Relaxed structures from a DFT study of SiH2I2 adsorbed on Ni/Si-terminated NiSi(111) precovered with 2.6 Si per nm²

They can include metastable forms and reference structures, such as a clean host or a free molecule. Learned potentials proposed many of the starting structures, and made any amorphous part.

A slab (H2I2Ni42Si52), relaxed in rev-vdW-DF2 with the first 51 atoms held:
98
Lattice="12.2077 0 0 -3.6401 9.4845 0 0 0 27.5" pbc="T T F"
Si 10.925 0.632 6
Si 5.643 3.794 6
Si 0.36 6.955 6
Ni 10.224 2.833 6.214
Ni 4.942 5.995 6.214
Ni -0.341 9.156 6.214
Si 5.426 0.475 6.349
Si 0.144 3.637 6.349
Si 7.069 6.798 6.349
Si 1.746 1.488 6.425
Si 8.671 4.65 6.425
Si 3.389 7.811 6.425
Ni 3.874 2.291 6.56
Ni -1.409 5.453 6.56
Ni 5.516 8.614 6.56
Si 8.455 1.331 6.774
Si 3.172 4.492 6.774
Si -2.11 7.654 6.774
Ni 6.365 2.25 7.511
Ni 1.083 5.412 7.511
Ni 8.008 8.573 7.511
Ni -0.119 1.743 7.78
Ni 6.806 4.905 7.78
Ni 1.523 8.066 7.78
Si 9.998 2.662 8.517
Si 4.716 5.824 8.517
Si -0.567 8.985 8.517
Ni 2.372 1.702 8.731
Ni 9.297 4.863 8.731
Ni 4.015 8.025 8.731
Si 6.102 0.357 8.942
Si 4.499 2.505 8.866
Si 0.82 3.518 8.942
Si -0.783 5.667 8.866
Si 7.745 6.68 8.942
Si 6.142 8.828 8.866
Ni 8.229 1.16 9.077
Ni 2.947 4.321 9.077
Ni -2.336 7.483 9.077
Si 0.603 0.2 9.291
Si 7.528 3.361 9.291
Si 2.246 6.522 9.291
Ni 10.721 1.119 10.028
Ni 5.438 4.28 10.028
Ni 0.156 7.441 10.028
Ni 4.236 0.612 10.296
Ni -1.046 3.773 10.296
Ni 5.879 6.934 10.296
Si 2.147 1.531 11.033
Si 9.072 4.692 11.033
Si 3.789 7.854 11.033
Ni 6.741 0.563 11.227
Ni 1.457 3.725 11.23
Ni 8.384 6.887 11.229
Si 8.873 1.351 11.432
Si 5.189 2.379 11.439
Si 3.587 4.511 11.418
Si -0.095 5.544 11.439
Si -1.692 7.677 11.433
Si 6.829 8.703 11.439
Ni 0.384 0.018 11.608
Ni 7.312 3.18 11.607
Ni 2.028 6.343 11.608
Si -0.313 2.229 11.796
Si 6.617 5.39 11.792
Si 1.33 8.556 11.799
Ni 4.508 6.301 12.538
Ni 9.784 3.148 12.553
Ni -0.783 9.476 12.561
Ni 3.329 2.555 12.815
Ni -1.953 5.713 12.812
Ni 4.97 8.871 12.813
Si 6.559 0.334 13.55
Si 1.275 3.494 13.552
Si 8.186 6.646 13.551
Ni 5.721 2.464 13.722
Ni 0.445 5.62 13.724
Ni 7.36 8.777 13.725
Si 9.595 1.182 14.025
Ni -0.433 1.803 13.995
Si 7.883 2.919 13.994
Si 4.306 4.346 14.008
Ni 6.478 4.971 13.991
Si 2.606 6.1 13.98
Si -0.963 7.501 14.03
Ni 1.209 8.133 14
Si -2.689 9.217 13.992
Si 4.205 0.854 14.349
Si -1.081 4.013 14.339
Si 5.821 7.181 14.337
Si 2.028 1.653 14.863
Si 8.958 4.841 14.9
Si 3.654 8.022 14.936
H 6.501 4.801 16.877
I 6.652 1.635 17.584
I 3.42 4.126 17.608
Si 5.857 3.938 17.909
H 6.173 4.354 19.3

A slab (H2I2Ni42Si52), relaxed in rev-vdW-DF2 with the first 51 atoms held:
98
Lattice="12.2077 0 0 -3.6401 9.4845 0 0 0 27.5" pbc="T T F"
Si 10.925 0.632 6
Si 5.643 3.794 6
Si 0.36 6.955 6
Ni 10.224 2.833 6.214
Ni 4.942 5.995 6.214
Ni -0.341 9.156 6.214
Si 5.426 0.475 6.349
Si 0.144 3.637 6.349
Si 7.069 6.798 6.349
Si 1.746 1.488 6.425
Si 8.671 4.65 6.425
Si 3.389 7.811 6.425
Ni 3.874 2.291 6.56
Ni -1.409 5.453 6.56
Ni 5.516 8.614 6.56
Si 8.455 1.331 6.774
Si 3.172 4.492 6.774
Si -2.11 7.654 6.774
Ni 6.365 2.25 7.511
Ni 1.083 5.412 7.511
Ni 8.008 8.573 7.511
Ni -0.119 1.743 7.78
Ni 6.806 4.905 7.78
Ni 1.523 8.066 7.78
Si 9.998 2.662 8.517
Si 4.716 5.824 8.517
Si -0.567 8.985 8.517
Ni 2.372 1.702 8.731
Ni 9.297 4.863 8.731
Ni 4.015 8.025 8.731
Si 6.102 0.357 8.942
Si 4.499 2.505 8.866
Si 0.82 3.518 8.942
Si -0.783 5.667 8.866
Si 7.745 6.68 8.942
Si 6.142 8.828 8.866
Ni 8.229 1.16 9.077
Ni 2.947 4.321 9.077
Ni -2.336 7.483 9.077
Si 0.603 0.2 9.291
Si 7.528 3.361 9.291
Si 2.246 6.522 9.291
Ni 10.721 1.119 10.028
Ni 5.438 4.28 10.028
Ni 0.156 7.441 10.028
Ni 4.236 0.612 10.296
Ni -1.046 3.773 10.296
Ni 5.879 6.934 10.296
Si 2.147 1.531 11.033
Si 9.072 4.692 11.033
Si 3.789 7.854 11.033
Ni 6.742 0.564 11.229
Ni 1.459 3.724 11.227
Ni 8.381 6.887 11.23
Si 8.874 1.354 11.433
Si 5.186 2.38 11.439
Si 3.59 4.512 11.432
Si -0.094 5.541 11.439
Si -1.696 7.672 11.418
Si 6.83 8.705 11.439
Ni 0.386 0.021 11.608
Ni 7.309 3.179 11.608
Ni 2.029 6.341 11.607
Si -0.313 2.233 11.799
Si 6.612 5.391 11.796
Si 1.335 8.552 11.791
Ni -0.775 9.463 12.537
Ni 9.782 3.153 12.561
Ni 4.502 6.309 12.552
Ni 3.327 2.548 12.813
Ni -1.954 5.716 12.815
Ni 4.972 8.874 12.811
Si 6.544 0.322 13.551
Si 1.276 3.495 13.551
Si 8.2 6.656 13.553
Ni 5.717 2.454 13.725
Ni 0.438 5.625 13.722
Ni 7.37 8.781 13.724
Si 9.602 1.178 14.03
Ni -0.434 1.81 13.999
Si 7.876 2.894 13.993
Si 4.312 4.343 14.025
Ni 6.492 4.965 13.996
Si 2.6 6.08 13.994
Si -0.977 7.508 14.007
Ni 1.195 8.132 13.989
Si -2.677 9.261 13.98
Si 4.178 0.858 14.337
Si -1.078 4.015 14.348
Si 5.843 7.175 14.339
Si 2.011 1.699 14.937
Si 8.953 4.815 14.864
Si 3.674 8.002 14.901
H 1.21 7.977 16.877
I 1.364 4.81 17.583
I -1.872 7.297 17.606
Si 0.566 7.113 17.907
H 0.88 7.53 19.299

A slab (H2I2Ni42Si52), relaxed in rev-vdW-DF2 with the first 51 atoms held:
98
Lattice="12.2077 0 0 -3.6401 9.4845 0 0 0 27.5" pbc="T T F"
Si 10.925 0.632 6
Si 5.643 3.794 6
Si 0.36 6.955 6
Ni 10.224 2.833 6.214
Ni 4.942 5.995 6.214
Ni -0.341 9.156 6.214
Si 5.426 0.475 6.349
Si 0.144 3.637 6.349
Si 7.069 6.798 6.349
Si 1.746 1.488 6.425
Si 8.671 4.65 6.425
Si 3.389 7.811 6.425
Ni 3.874 2.291 6.56
Ni -1.409 5.453 6.56
Ni 5.516 8.614 6.56
Si 8.455 1.331 6.774
Si 3.172 4.492 6.774
Si -2.11 7.654 6.774
Ni 6.365 2.25 7.511
Ni 1.083 5.412 7.511
Ni 8.008 8.573 7.511
Ni -0.119 1.743 7.78
Ni 6.806 4.905 7.78
Ni 1.523 8.066 7.78
Si 9.998 2.662 8.517
Si 4.716 5.824 8.517
Si -0.567 8.985 8.517
Ni 2.372 1.702 8.731
Ni 9.297 4.863 8.731
Ni 4.015 8.025 8.731
Si 6.102 0.357 8.942
Si 4.499 2.505 8.866
Si 0.82 3.518 8.942
Si -0.783 5.667 8.866
Si 7.745 6.68 8.942
Si 6.142 8.828 8.866
Ni 8.229 1.16 9.077
Ni 2.947 4.321 9.077
Ni -2.336 7.483 9.077
Si 0.603 0.2 9.291
Si 7.528 3.361 9.291
Si 2.246 6.522 9.291
Ni 10.721 1.119 10.028
Ni 5.438 4.28 10.028
Ni 0.156 7.441 10.028
Ni 4.236 0.612 10.296
Ni -1.046 3.773 10.296
Ni 5.879 6.934 10.296
Si 2.147 1.531 11.033
Si 9.072 4.692 11.033
Si 3.789 7.854 11.033
Ni 6.742 0.564 11.229
Ni 1.459 3.724 11.227
Ni 8.381 6.887 11.23
Si 8.874 1.354 11.433
Si 5.186 2.38 11.439
Si 3.59 4.512 11.432
Si -0.094 5.541 11.439
Si -1.696 7.672 11.417
Si 6.83 8.705 11.439
Ni 0.386 0.02 11.608
Ni 7.309 3.179 11.608
Ni 2.029 6.341 11.607
Si -0.313 2.232 11.798
Si 6.612 5.391 11.796
Si 1.335 8.552 11.791
Ni -0.775 9.463 12.537
Ni 9.782 3.152 12.561
Ni 4.502 6.309 12.553
Ni 3.327 2.548 12.813
Ni -1.954 5.716 12.815
Ni 4.972 8.874 12.812
Si 6.544 0.322 13.551
Si 1.276 3.495 13.55
Si 8.2 6.656 13.553
Ni 5.718 2.455 13.725
Ni 0.439 5.625 13.722
Ni 7.37 8.781 13.724
Si 9.602 1.178 14.03
Ni -0.433 1.81 13.999
Si 7.876 2.894 13.992
Si 4.312 4.343 14.025
Ni 6.492 4.965 13.996
Si 2.6 6.08 13.994
Si -0.977 7.508 14.008
Ni 1.195 8.132 13.99
Si -2.677 9.261 13.98
Si 4.178 0.858 14.336
Si -1.078 4.015 14.348
Si 5.843 7.175 14.339
Si 2.011 1.699 14.937
Si 8.953 4.815 14.864
Si 3.675 8.002 14.901
H 1.216 7.97 16.878
I 1.367 4.802 17.581
I -1.866 7.294 17.605
Si 0.571 7.105 17.908
H 0.885 7.519 19.3

A slab (H2I2Ni42Si52), relaxed in rev-vdW-DF2 with the first 51 atoms held:
98
Lattice="12.2077 0 0 -3.6401 9.4845 0 0 0 27.5" pbc="T T F"
Si 10.925 0.632 6
Si 5.643 3.794 6
Si 0.36 6.955 6
Ni 10.224 2.833 6.214
Ni 4.942 5.995 6.214
Ni -0.341 9.156 6.214
Si 5.426 0.475 6.349
Si 0.144 3.637 6.349
Si 7.069 6.798 6.349
Si 1.746 1.488 6.425
Si 8.671 4.65 6.425
Si 3.389 7.811 6.425
Ni 3.874 2.291 6.56
Ni -1.409 5.453 6.56
Ni 5.516 8.614 6.56
Si 8.455 1.331 6.774
Si 3.172 4.492 6.774
Si -2.11 7.654 6.774
Ni 6.365 2.25 7.511
Ni 1.083 5.412 7.511
Ni 8.008 8.573 7.511
Ni -0.119 1.743 7.78
Ni 6.806 4.905 7.78
Ni 1.523 8.066 7.78
Si 9.998 2.662 8.517
Si 4.716 5.824 8.517
Si -0.567 8.985 8.517
Ni 2.372 1.702 8.731
Ni 9.297 4.863 8.731
Ni 4.015 8.025 8.731
Si 6.102 0.357 8.942
Si 4.499 2.505 8.866
Si 0.82 3.518 8.942
Si -0.783 5.667 8.866
Si 7.745 6.68 8.942
Si 6.142 8.828 8.866
Ni 8.229 1.16 9.077
Ni 2.947 4.321 9.077
Ni -2.336 7.483 9.077
Si 0.603 0.2 9.291
Si 7.528 3.361 9.291
Si 2.246 6.522 9.291
Ni 10.721 1.119 10.028
Ni 5.438 4.28 10.028
Ni 0.156 7.441 10.028
Ni 4.236 0.612 10.296
Ni -1.046 3.773 10.296
Ni 5.879 6.934 10.296
Si 2.147 1.531 11.033
Si 9.072 4.692 11.033
Si 3.789 7.854 11.033
Ni 6.741 0.563 11.229
Ni 1.459 3.726 11.232
Ni 8.386 6.887 11.223
Si 8.872 1.35 11.426
Si 5.191 2.381 11.436
Si 3.592 4.512 11.431
Si -0.092 5.543 11.436
Si -1.691 7.676 11.43
Si 6.834 8.703 11.435
Ni 0.388 0.02 11.608
Ni 7.313 3.181 11.61
Ni 2.031 6.341 11.61
Si -0.308 2.23 11.79
Si 6.616 5.392 11.794
Si 1.331 8.552 11.795
Ni 9.786 3.144 12.551
Ni 4.504 6.307 12.553
Ni -0.78 9.471 12.554
Ni 3.334 2.55 12.807
Ni -1.95 5.712 12.806
Ni 4.974 8.871 12.809
Si 8.202 6.653 13.542
Si 6.557 0.325 13.551
Si 1.275 3.483 13.559
Ni 5.728 2.455 13.722
Ni 0.446 5.617 13.721
Ni 7.368 8.782 13.715
Si 9.594 1.177 14.014
Ni -0.442 1.803 13.983
Si 7.886 2.917 13.998
Si 4.321 4.34 14.024
Ni 6.496 4.964 13.992
Si 2.605 6.074 13.997
Si -0.967 7.503 14.024
Ni 1.209 8.127 13.993
Si -2.681 9.237 13.998
Si 4.201 0.852 14.337
Si -1.086 4.019 14.327
Si 5.848 7.171 14.338
Si 2.032 1.672 14.904
Si 8.954 4.843 14.903
Si 3.676 7.997 14.897
H 9.609 0.217 16.804
I 8.431 7.719 17.562
Si 10.578 0.156 17.935
I -0.385 2.273 18.005
H 6.268 9.462 19.25

A slab (H2I2Ni42Si52), relaxed in rev-vdW-DF2 with the first 51 atoms held:
98
Lattice="12.2077 0 0 -3.6401 9.4845 0 0 0 27.5" pbc="T T F"
Si 10.925 0.632 6
Si 5.643 3.794 6
Si 0.36 6.955 6
Ni 10.224 2.833 6.214
Ni 4.942 5.995 6.214
Ni -0.341 9.156 6.214
Si 5.426 0.475 6.349
Si 0.144 3.637 6.349
Si 7.069 6.798 6.349
Si 1.746 1.488 6.425
Si 8.671 4.65 6.425
Si 3.389 7.811 6.425
Ni 3.874 2.291 6.56
Ni -1.409 5.453 6.56
Ni 5.516 8.614 6.56
Si 8.455 1.331 6.774
Si 3.172 4.492 6.774
Si -2.11 7.654 6.774
Ni 6.365 2.25 7.511
Ni 1.083 5.412 7.511
Ni 8.008 8.573 7.511
Ni -0.119 1.743 7.78
Ni 6.806 4.905 7.78
Ni 1.523 8.066 7.78
Si 9.998 2.662 8.517
Si 4.716 5.824 8.517
Si -0.567 8.985 8.517
Ni 2.372 1.702 8.731
Ni 9.297 4.863 8.731
Ni 4.015 8.025 8.731
Si 6.102 0.357 8.942
Si 4.499 2.505 8.866
Si 0.82 3.518 8.942
Si -0.783 5.667 8.866
Si 7.745 6.68 8.942
Si 6.142 8.828 8.866
Ni 8.229 1.16 9.077
Ni 2.947 4.321 9.077
Ni -2.336 7.483 9.077
Si 0.603 0.2 9.291
Si 7.528 3.361 9.291
Si 2.246 6.522 9.291
Ni 10.721 1.119 10.028
Ni 5.438 4.28 10.028
Ni 0.156 7.441 10.028
Ni 4.236 0.612 10.296
Ni -1.046 3.773 10.296
Ni 5.879 6.934 10.296
Si 2.147 1.531 11.033
Si 9.072 4.692 11.033
Si 3.789 7.854 11.033
Ni 6.741 0.564 11.232
Ni 1.461 3.725 11.223
Ni 8.383 6.886 11.229
Si 8.874 1.35 11.431
Si 5.19 2.382 11.436
Si 3.592 4.514 11.43
Si -0.091 5.542 11.435
Si -1.693 7.673 11.426
Si 6.833 8.704 11.436
Ni 0.387 0.019 11.61
Ni 7.313 3.18 11.61
Ni 2.031 6.343 11.609
Si -0.309 2.231 11.794
Si 6.613 5.39 11.795
Si 1.334 8.553 11.79
Ni 9.786 3.146 12.553
Ni 4.503 6.31 12.554
Ni -0.779 9.467 12.551
Ni 3.333 2.55 12.806
Ni -1.951 5.71 12.809
Ni 4.977 8.873 12.807
Si 1.277 3.491 13.542
Si 6.557 0.321 13.559
Si 8.2 6.648 13.551
Ni 5.728 2.454 13.722
Ni 0.442 5.62 13.716
Ni 7.37 8.778 13.722
Si 9.603 1.178 14.024
Ni -0.429 1.803 13.993
Si 7.887 2.912 13.997
Si 4.316 4.341 14.024
Ni 6.492 4.965 13.993
Si 2.602 6.075 13.998
Si -0.97 7.5 14.012
Ni 1.202 8.126 13.982
Si -2.68 9.241 13.998
Si 4.196 0.857 14.328
Si -1.078 4.01 14.339
Si 5.843 7.175 14.338
Si 2.029 1.682 14.903
Si 8.958 4.835 14.897
Si 3.675 7.994 14.904
H -0.964 6.559 16.816
I 1.495 4.568 17.565
Si 0.008 6.493 17.943
I 1.261 8.606 18.002
H -0.656 6.319 19.261
